Relaxed structures from a DFT study of SiHI adsorbed on Si-terminated Mo5Si3(110)

They can include metastable forms and reference structures, such as a clean host or a free molecule. Learned potentials proposed many of the starting structures, and made any amorphous part.

A slab (HIMo30Si25), relaxed in rev-vdW-DF2 with the first 21 atoms held:
57
Lattice="10.0396 0 0 -0.743 10.012 0 0 0 22.5" pbc="T T F"
Si 9.141 0.834 6
Si 7.344 2.503 6
Si 5.547 4.172 6
Si 3.75 5.84 6
Si 1.953 7.509 6
Si 0.156 9.178 6
Mo 6.842 0.161 7.01
Mo 1.4 1.508 7.01
Mo 3.248 3.498 7.01
Mo 7.846 4.845 7.01
Mo -0.346 6.835 7.01
Mo 4.251 8.183 7.01
Si 4.121 0.834 7.129
Si 0.527 4.172 7.129
Si 6.973 7.509 7.129
Mo 8.93 2.409 8.058
Mo 5.758 2.597 8.058
Mo 5.335 5.746 8.058
Mo 2.164 5.935 8.058
Mo 1.741 9.083 8.058
Mo 8.61 9.272 8.058
Mo 5.008 0.011 9.442
Si 0.771 0.837 9.381
Si 7.461 0.821 9.405
Mo 3.238 1.654 9.421
Mo 1.408 3.353 9.426
Si 3.87 4.175 9.381
Si 7.224 4.17 9.379
Mo -0.353 4.989 9.426
Mo 7.855 6.69 9.421
Si 0.281 7.505 9.379
Si 3.638 7.517 9.405
Mo 6.088 8.331 9.433
Mo 8.933 2.414 10.722
Mo 5.745 2.577 10.727
Mo 5.345 5.77 10.733
Mo 2.159 5.931 10.722
Mo 1.76 9.098 10.727
Mo 8.586 9.261 10.733
Mo 1.403 1.512 11.738
Mo 3.244 3.496 11.738
Mo 7.85 4.85 11.735
Mo -0.351 6.83 11.735
Si 4.096 0.858 11.81
Si 0.528 4.171 11.834
Si 6.995 7.488 11.809
Mo 6.863 0.198 11.868
Mo 4.216 8.159 11.868
Si 5.548 4.176 12.745
Si 0.151 9.177 12.745
Si 9.17 0.837 12.772
Si 7.339 2.534 12.771
Si 3.749 5.811 12.772
Si 1.922 7.512 12.771
Si 5.108 9.24 13.95
H 4.285 10.005 14.947
I 6.595 7.859 15.449

A slab (HIMo30Si25), relaxed in rev-vdW-DF2 with the first 21 atoms held:
57
Lattice="10.0396 0 0 -0.743 10.012 0 0 0 22.5" pbc="T T F"
Si 9.141 0.834 6
Si 7.344 2.503 6
Si 5.547 4.172 6
Si 3.75 5.84 6
Si 1.953 7.509 6
Si 0.156 9.178 6
Mo 6.842 0.161 7.01
Mo 1.4 1.508 7.01
Mo 3.248 3.498 7.01
Mo 7.846 4.845 7.01
Mo -0.346 6.835 7.01
Mo 4.251 8.183 7.01
Si 4.121 0.834 7.129
Si 0.527 4.172 7.129
Si 6.973 7.509 7.129
Mo 8.93 2.409 8.058
Mo 5.758 2.597 8.058
Mo 5.335 5.746 8.058
Mo 2.164 5.935 8.058
Mo 1.741 9.083 8.058
Mo 8.61 9.272 8.058
Mo 5.003 0.016 9.421
Si 0.786 0.842 9.406
Si 7.469 0.831 9.38
Mo 3.236 1.657 9.433
Mo 1.413 3.349 9.443
Si 3.867 4.16 9.406
Si 7.216 4.175 9.382
Mo -0.356 4.992 9.42
Mo 7.853 6.691 9.426
Si 0.276 7.513 9.382
Si 3.629 7.508 9.38
Mo 6.092 8.327 9.425
Mo 8.948 2.424 10.726
Mo 5.733 2.588 10.734
Mo 5.338 5.752 10.723
Mo 2.15 5.915 10.726
Mo 1.749 9.11 10.734
Mo 8.603 9.268 10.723
Mo 6.836 0.156 11.734
Mo 7.847 4.848 11.739
Mo -0.349 6.834 11.739
Mo 4.256 8.189 11.734
Si 4.143 0.814 11.811
Si 0.499 4.198 11.81
Si 6.973 7.508 11.835
Mo 1.361 1.487 11.871
Mo 3.267 3.538 11.87
Si 7.339 2.502 12.745
Si 1.954 7.514 12.745
Si 9.107 0.836 12.77
Si 5.574 4.175 12.774
Si 3.745 5.874 12.771
Si 0.154 9.15 12.774
Si 2.252 2.57 13.952
H 1.429 3.334 14.95
I 3.738 1.189 15.447

A slab (HIMo30Si25), relaxed in rev-vdW-DF2 with the first 21 atoms held:
57
Lattice="10.0396 0 0 -0.743 10.012 0 0 0 22.5" pbc="T T F"
Si 9.141 0.834 6
Si 7.344 2.503 6
Si 5.547 4.172 6
Si 3.75 5.84 6
Si 1.953 7.509 6
Si 0.156 9.178 6
Mo 6.842 0.161 7.01
Mo 1.4 1.508 7.01
Mo 3.248 3.498 7.01
Mo 7.846 4.845 7.01
Mo -0.346 6.835 7.01
Mo 4.251 8.183 7.01
Si 4.121 0.834 7.129
Si 0.527 4.172 7.129
Si 6.973 7.509 7.129
Mo 8.93 2.409 8.058
Mo 5.758 2.597 8.058
Mo 5.335 5.746 8.058
Mo 2.164 5.935 8.058
Mo 1.741 9.083 8.058
Mo 8.61 9.272 8.058
Si 0.771 0.838 9.373
Si 7.465 0.819 9.376
Mo 3.225 1.663 9.415
Mo 1.403 3.356 9.423
Si 3.867 4.178 9.374
Si 7.214 4.178 9.372
Mo -0.362 4.997 9.428
Mo 7.847 6.695 9.429
Si 0.275 7.512 9.37
Si 3.639 7.515 9.388
Mo 6.077 8.336 9.446
Mo 4.994 0.025 9.513
Mo 8.926 2.417 10.708
Mo 5.736 2.571 10.715
Mo 5.319 5.768 10.743
Mo 2.155 5.932 10.712
Mo 1.769 9.085 10.725
Mo 8.599 9.276 10.738
Mo 1.379 1.517 11.722
Mo 3.229 3.501 11.718
Mo 7.836 4.861 11.719
Mo -0.382 6.826 11.713
Mo 6.929 0.216 11.829
Si 0.521 4.171 11.831
Si 6.971 7.51 11.808
Si 4.016 0.895 11.871
Mo 4.199 8.125 11.909
Si 5.543 4.15 12.734
Si 0.174 9.174 12.736
Si 9.195 0.859 12.817
Si 7.365 2.564 12.759
Si 3.711 5.774 12.817
Si 1.863 7.448 12.764
H 4.165 8.377 13.728
Si 4.689 9.939 13.665
I 4.686 0.533 15.917

A slab (HIMo30Si25), relaxed in rev-vdW-DF2 with the first 21 atoms held:
57
Lattice="10.0396 0 0 -0.743 10.012 0 0 0 22.5" pbc="T T F"
Si 9.141 0.834 6
Si 7.344 2.503 6
Si 5.547 4.172 6
Si 3.75 5.84 6
Si 1.953 7.509 6
Si 0.156 9.178 6
Mo 6.842 0.161 7.01
Mo 1.4 1.508 7.01
Mo 3.248 3.498 7.01
Mo 7.846 4.845 7.01
Mo -0.346 6.835 7.01
Mo 4.251 8.183 7.01
Si 4.121 0.834 7.129
Si 0.527 4.172 7.129
Si 6.973 7.509 7.129
Mo 8.93 2.409 8.058
Mo 5.758 2.597 8.058
Mo 5.335 5.746 8.058
Mo 2.164 5.935 8.058
Mo 1.741 9.083 8.058
Mo 8.61 9.272 8.058
Mo 5.009 0.009 9.428
Si 0.778 0.831 9.372
Si 7.471 0.83 9.37
Mo 3.242 1.647 9.422
Mo 1.42 3.339 9.415
Si 3.88 4.166 9.374
Si 7.225 4.185 9.388
Mo 7.863 6.677 9.446
Si 0.264 7.505 9.376
Si 3.632 7.503 9.372
Mo 6.096 8.321 9.429
Mo -0.345 4.982 9.512
Mo 8.929 2.436 10.724
Mo 5.755 2.587 10.711
Mo 5.359 5.731 10.744
Mo 2.139 5.911 10.716
Mo 1.749 9.08 10.708
Mo 8.613 9.262 10.737
Mo 6.836 0.124 11.712
Mo 1.409 1.487 11.722
Mo 3.253 3.479 11.717
Mo 4.268 8.174 11.719
Si 4.12 0.828 11.831
Mo -0.296 6.927 11.829
Si 6.974 7.506 11.809
Si 0.596 4.072 11.87
Mo 7.792 4.788 11.907
Si 9.134 0.853 12.736
Si 3.728 5.834 12.735
Si 7.29 2.41 12.764
Si 5.483 4.126 12.818
Si 2.014 7.536 12.76
Si 0.175 9.234 12.817
H 8.048 4.773 13.727
Si 9.566 5.413 13.665
I 0.18 4.713 15.918

A slab (HIMo30Si25), relaxed in rev-vdW-DF2 with the first 21 atoms held:
57
Lattice="10.0396 0 0 -0.743 10.012 0 0 0 22.5" pbc="T T F"
Si 9.141 0.834 6
Si 7.344 2.503 6
Si 5.547 4.172 6
Si 3.75 5.84 6
Si 1.953 7.509 6
Si 0.156 9.178 6
Mo 6.842 0.161 7.01
Mo 1.4 1.508 7.01
Mo 3.248 3.498 7.01
Mo 7.846 4.845 7.01
Mo -0.346 6.835 7.01
Mo 4.251 8.183 7.01
Si 4.121 0.834 7.129
Si 0.527 4.172 7.129
Si 6.973 7.509 7.129
Mo 8.93 2.409 8.058
Mo 5.758 2.597 8.058
Mo 5.335 5.746 8.058
Mo 2.164 5.935 8.058
Mo 1.741 9.083 8.058
Mo 8.61 9.272 8.058
Mo 5.004 0.014 9.428
Si 0.772 0.836 9.384
Si 7.471 0.829 9.382
Mo 3.24 1.656 9.427
Mo 1.409 3.35 9.416
Si 3.867 4.177 9.383
Si 7.203 4.185 9.375
Mo -0.357 4.989 9.426
Mo 7.851 6.692 9.433
Si 0.286 7.501 9.383
Si 3.629 7.497 9.381
Mo 6.089 8.325 9.431
Mo 8.954 2.427 10.724
Mo 5.73 2.583 10.717
Mo 1.76 9.12 10.718
Mo 8.594 9.251 10.74
Mo 5.323 5.753 10.78
Mo 2.164 5.909 10.751
Mo 6.83 0.153 11.737
Mo 7.879 4.857 11.709
Mo -0.352 6.819 11.733
Mo 4.271 8.24 11.724
Si 4.117 0.846 11.841
Mo 1.401 1.504 11.756
Mo 3.247 3.483 11.805
Si 0.539 4.17 11.809
Si 6.971 7.507 11.842
Si 7.341 2.498 12.733
Si 1.95 7.535 12.718
Si 9.142 0.84 12.767
Si 5.591 4.155 12.762
Si 0.158 9.177 12.764
Si 3.785 5.941 12.892
Si 3.048 4.081 14.226
H 3.934 3.823 15.403
I 0.854 4.589 15.377
